Relaxed structures: AlAs0.125Sb0.875/InAs0.5625Sb0.4375 on GaSb(001)

Each layer is strained to the substrate's lattice, and an alloy is one quasirandom cell.

A superlattice of the two layers (Al24As19In24Sb29), relaxed in r2SCAN:
96
Lattice="8.6394 0 0 0 8.6394 0 0 0 37.6448" pbc="T T T"
Al 4.294 4.218 0.746
Al 0.033 4.292 0.731
Al 0.103 0.034 0.794
Al 4.217 0.099 0.813
As 2.168 0.05 2.263
Sb 6.474 0.041 2.254
Sb 2.168 4.291 2.31
Sb 6.476 4.277 2.259
Al 6.472 6.483 3.743
Al 2.172 6.603 3.671
Al 2.24 2.058 3.796
Al 6.386 2.153 3.872
Sb 0.012 2.141 5.299
As 4.297 2.138 5.272
Sb 0.02 6.5 5.258
Sb 4.303 6.496 5.27
Al 4.32 0.102 6.741
Al 4.303 4.213 6.718
Al 0.014 4.325 6.815
Al 8.637 8.634 6.843
Sb 2.184 0.012 8.343
Sb 6.453 0.014 8.344
Sb 2.183 4.305 8.343
Sb 6.456 4.306 8.343
Al 6.479 2.142 9.928
Al 2.162 2.158 9.909
Al 2.177 6.479 9.889
Al 6.462 6.498 9.908
Sb 0.015 2.135 11.474
Sb 4.307 2.135 11.475
Sb 0.014 6.503 11.473
Sb 4.306 6.507 11.471
Al 4.325 4.325 12.973
Al 8.635 4.305 13.001
Al 0.109 0.016 13.1
Al 4.217 8.637 13.078
As 2.182 0.021 14.55
Sb 6.465 0.015 14.546
Sb 2.178 4.308 14.519
Sb 6.46 4.3 14.554
Al 2.27 2.081 16.029
Al 2.162 6.571 15.951
Al 6.344 2.148 16.144
Al 6.485 6.484 16.073
Sb 0.021 2.162 17.483
As 4.273 2.161 17.53
Sb 4.286 6.478 17.543
Sb 0.041 6.476 17.556
In 0.081 0.038 19.248
In 4.234 0.088 19.186
In 4.302 4.235 19.238
In 0.017 4.278 19.295
As 2.17 0.042 20.825
As 2.169 4.278 20.817
As 6.473 4.266 20.819
Sb 6.466 0.03 20.858
In 2.126 6.477 22.293
In 2.158 2.165 22.41
In 6.545 6.371 22.426
In 6.475 2.246 22.543
As 0.046 2.176 24.002
As 4.267 2.181 24.016
As 0.063 6.461 23.953
Sb 4.284 6.464 24.054
In 0.091 4.33 25.535
In 0.078 8.629 25.513
In 4.231 0.117 25.655
In 4.215 4.208 25.681
As 2.111 0.037 27.226
Sb 6.519 0.045 27.249
As 2.106 4.284 27.228
Sb 6.516 4.281 27.251
In 2.15 6.466 28.712
In 2.075 2.177 28.83
In 6.465 6.484 28.934
In 6.601 2.162 29.057
As 0.087 2.2 30.577
Sb 4.271 2.183 30.588
Sb 4.24 6.444 30.581
Sb 0.058 6.457 30.567
In 0.114 0.107 32.149
In 0.016 4.228 32.272
In 4.189 8.63 32.288
In 4.318 4.315 32.399
Sb 6.521 0.023 33.813
As 2.099 0.034 33.873
As 2.119 4.288 33.876
As 6.531 4.277 33.894
In 2.039 6.479 35.354
In 2.146 2.164 35.451
In 6.623 6.418 35.452
In 6.491 2.197 35.55
As 4.282 2.148 37.04
Sb 4.294 6.49 36.998
As 0.039 2.154 37.071
As 0.05 6.486 37.114
